Relaxed surfaces of Ni4SiGe (P21/m)

Miller indices refer to the conventional cell with roughly a = 5.0 Å, b = 3.7 Å, c = 7.1 Å, beta = 90.3°. A slab's termination, or an adsorbate's site, needn't be the most stable one. Unless it was free, the lattice is the bulk crystal's, which may come from another functional.

A (100) slab (6 Ge, 24 Ni and 6 Si atoms), relaxed in r2SCAN:
36
Lattice="3.7304 0 0 0 7.1033 0 0 0 28.6107" pbc="T T F"
Ni 0.933 5.675 7.218
Ge 0.933 0.883 7.631
Si 2.798 4.486 7.847
Ni 0.933 3.213 7.923
Ni 2.798 6.737 8.43
Ni 2.798 2.087 9.041
Ni 0.933 5.047 9.566
Ni 0.933 0.527 10.053
Si 0.933 2.806 10.258
Ge 2.798 6.305 10.693
Ni 2.798 3.968 10.951
Ni 2.798 1.512 11.532
Ni 0.933 5.621 12.073
Ni 0.933 3.138 12.563
Ge 0.933 0.827 12.836
Si 2.798 4.358 13.195
Ni 2.798 6.64 13.474
Ni 2.798 2.171 14.095
Ni 0.933 4.89 14.516
Ni 0.933 0.422 15.137
Si 0.933 2.704 15.415
Ge 2.798 6.235 15.775
Ni 2.798 3.923 16.048
Ni 2.798 1.44 16.538
Ni 0.933 5.55 17.079
Ni 0.933 3.093 17.66
Ge 0.933 0.756 17.918
Si 2.798 4.256 18.353
Ni 2.798 6.535 18.558
Ni 2.798 2.015 19.044
Ni 0.933 4.975 19.57
Ni 0.933 0.325 20.181
Ni 2.798 3.849 20.688
Si 0.933 2.575 20.763
Ge 2.798 6.179 20.98
Ni 2.798 1.387 21.393

A (210) slab (10 Ge, 40 Ni and 10 Si atoms), relaxed in r2SCAN:
60
Lattice="7.1033 0 0 -0.0416 9.0008 0 0 0 23.0735" pbc="T T F"
Ge 0.838 5.805 6.874
Si 2.682 1.319 7.01
Ni 0.465 1.036 7.229
Ni 1.499 3.459 7.176
Ni 2.188 8.043 7.193
Ni 3.114 5.546 7.333
Ge 6.254 2.953 7.392
Ni 6.649 7.62 7.595
Ni 4.867 0.706 7.688
Ni 3.945 3.086 7.666
Ni 5.615 5.279 7.668
Si 4.379 7.412 7.683
Si 2.688 4.315 9.12
Ge 0.792 8.844 9.129
Ni 2.097 2.053 9.183
Ni 0.385 4.193 9.229
Ni 1.499 6.54 9.18
Ni 3.129 8.654 9.364
Ni 6.567 1.785 9.504
Ge 6.295 6.136 9.744
Ni 3.948 6.205 9.667
Si 4.322 1.609 9.762
Ni 4.965 3.885 9.803
Ni 5.579 8.424 9.785
Ge 0.779 2.915 11.135
Ni 2.097 5.138 11.203
Si 2.737 7.4 11.217
Ni 1.5 0.642 11.278
Ni 3.123 2.772 11.384
Ni 0.455 7.278 11.391
Ni 3.98 0.32 11.69
Ni 6.607 4.815 11.683
Ni 5.603 2.45 11.795
Ge 6.325 0.178 11.938
Si 4.325 4.693 11.856
Ni 4.964 6.955 11.87
Si 2.782 1.483 13.311
Ni 1.483 3.669 13.289
Ge 0.767 5.957 13.329
Ni 2.097 8.208 13.27
Ni 3.114 5.888 13.407
Ni 0.536 1.307 13.569
Ni 3.933 3.439 13.709
Ni 6.677 7.9 13.844
Ni 5.006 1.039 13.89
Ge 6.27 3.249 13.945
Ni 5.562 5.553 13.894
Si 4.373 7.778 13.954
Ni 3.158 0.006 15.408
Ni 2.236 2.386 15.385
Si 2.682 4.681 15.39
Ni 1.446 6.814 15.405
Ni 0.413 4.473 15.478
Ge 0.849 0.139 15.682
Ni 3.948 6.547 15.74
Ni 6.638 2.057 15.845
Ni 4.874 4.05 15.881
Ni 5.562 8.634 15.898
Si 4.421 1.773 16.064
Ge 6.224 6.288 16.199

A (001) slab (4 Ge, 16 Ni and 4 Si atoms), relaxed in r2SCAN:
24
Lattice="3.7304 0 0 0 5.0351 0 0 0 27.2589" pbc="T T F"
Ni 2.798 1.652 7.188
Ge 2.798 4.056 7.24
Ni 0.933 0.274 8.115
Ni 0.933 2.795 8.537
Si 2.798 1.503 9.342
Ni 2.798 4.19 9.663
Ni 0.933 0.849 10.496
Si 0.933 3.579 10.837
Ni 2.798 2.334 11.515
Ni 2.798 4.808 12.115
Ge 0.933 1.065 12.829
Ni 0.933 3.389 13.141
Ni 2.798 1.646 14.118
Ge 2.798 3.97 14.429
Ni 0.933 0.227 15.144
Ni 0.933 2.701 15.744
Si 2.798 1.456 16.422
Ni 2.798 4.186 16.763
Ni 0.933 0.845 17.596
Si 0.933 3.532 17.917
Ni 2.798 2.24 18.722
Ni 2.798 4.761 19.144
Ge 0.933 0.979 20.019
Ni 0.933 3.383 20.071

A (101) slab (6 Ge, 24 Ni and 6 Si atoms), relaxed in r2SCAN:
36
Lattice="3.7304 0 0 0 8.6728 0 0 0 25.558" pbc="T T F"
Ge 0.933 6.957 6.985
Ni 2.798 8.67 7.399
Ni 2.798 2.59 7.641
Si 0.933 1.333 7.675
Ni 0.933 4.691 7.734
Ni 2.798 6.354 8.277
Si 2.798 4.272 9.113
Ni 0.933 8.093 9.112
Ni 0.933 2.904 9.414
Ni 2.798 1.061 9.638
Ni 0.933 5.517 10.122
Ge 2.798 7.372 10.342
Ge 0.933 1.298 11.085
Ni 2.798 3.148 11.229
Ni 0.933 7.62 11.838
Ni 2.798 5.646 11.885
Si 0.933 4.28 12.083
Ni 2.798 0.615 12.35
Ni 0.933 2.274 13.208
Si 2.798 7.282 13.475
Ni 2.798 3.942 13.72
Ni 0.933 5.916 13.673
Ni 0.933 8.413 14.329
Ge 2.798 1.591 14.473
Ge 0.933 4.19 15.216
Ni 2.798 6.044 15.436
Ni 0.933 1.828 15.92
Ni 2.798 8.658 16.144
Ni 2.798 3.468 16.446
Si 0.933 7.29 16.445
Ni 0.933 5.208 17.281
Ni 2.798 6.871 17.824
Ni 0.933 0.299 17.917
Si 2.798 1.556 17.883
Ni 0.933 2.892 18.159
Ge 2.798 4.605 18.573

A (013) slab (12 Ge, 48 Ni and 12 Si atoms), relaxed in r2SCAN:
72
Lattice="5.0351 0 0 0.0587 13.2551 0 0 0 24.5988" pbc="T T F"
Ge 1.04 1.812 7.001
Ni 1.691 4.111 7.244
Ge 4.033 4.409 7.219
Si 1.476 8.453 7.17
Ni 0.883 10.666 7.199
Ni 0.292 6.347 7.279
Ni 2.338 12.881 7.255
Ni 3.398 2.112 7.403
Ni 4.188 8.719 7.444
Si 3.641 10.995 7.401
Ni 4.799 13.147 7.501
Ni 2.785 6.606 7.618
Ni 0.231 3.185 9.039
Ni 2.373 9.735 9
Si 1.468 5.39 9.094
Ge 1.096 12.028 9.093
Ni 1.687 1.071 9.241
Ni 0.856 7.628 9.243
Ge 4.028 1.204 9.425
Ni 4.194 5.556 9.446
Si 3.606 7.802 9.439
Ni 3.452 12.187 9.448
Ni 4.842 10.05 9.535
Ni 2.738 3.481 9.606
Ni 2.351 6.579 11.01
Ni 0.257 0.039 11.099
Si 1.457 2.273 11.136
Ni 0.865 4.481 11.12
Ge 1.109 8.896 11.15
Ni 1.723 11.162 11.179
Ni 4.213 2.453 11.433
Ni 3.425 9.052 11.378
Si 3.62 4.673 11.467
Ni 4.813 6.908 11.51
Ge 4.051 11.321 11.506
Ni 2.751 0.358 11.615
Ni 2.343 3.448 12.984
Ge 1.102 5.74 13.093
Ni 0.339 10.153 13.089
Si 1.532 12.388 13.131
Ni 0.88 1.353 13.166
Ni 1.727 8.009 13.221
Ni 3.43 5.899 13.42
Ge 4.043 8.165 13.449
Si 3.637 1.533 13.462
Ni 4.837 3.768 13.5
Ni 4.287 12.581 13.479
Ni 2.802 10.483 13.589
Ni 2.356 0.325 14.992
Ni 0.31 7.011 15.064
Ge 1.066 2.602 15.174
Ni 1.701 4.874 15.151
Si 1.547 9.26 15.16
Ni 0.959 11.505 15.153
Ni 3.406 2.735 15.358
Ni 4.297 9.434 15.356
Ge 4.056 5.033 15.506
Si 3.685 11.672 15.505
Ni 4.863 0.621 15.56
Ni 2.779 7.326 15.599
Ni 2.367 10.456 16.98
Ni 0.354 3.915 17.098
Ni 1.696 1.695 17.196
Si 1.511 6.066 17.198
Ni 0.964 8.343 17.155
Ni 2.815 4.18 17.344
Ni 4.86 10.715 17.32
Ni 4.269 6.396 17.4
Si 3.677 8.608 17.428
Ge 1.12 12.653 17.379
Ni 3.462 12.951 17.354
Ge 4.053 1.994 17.598
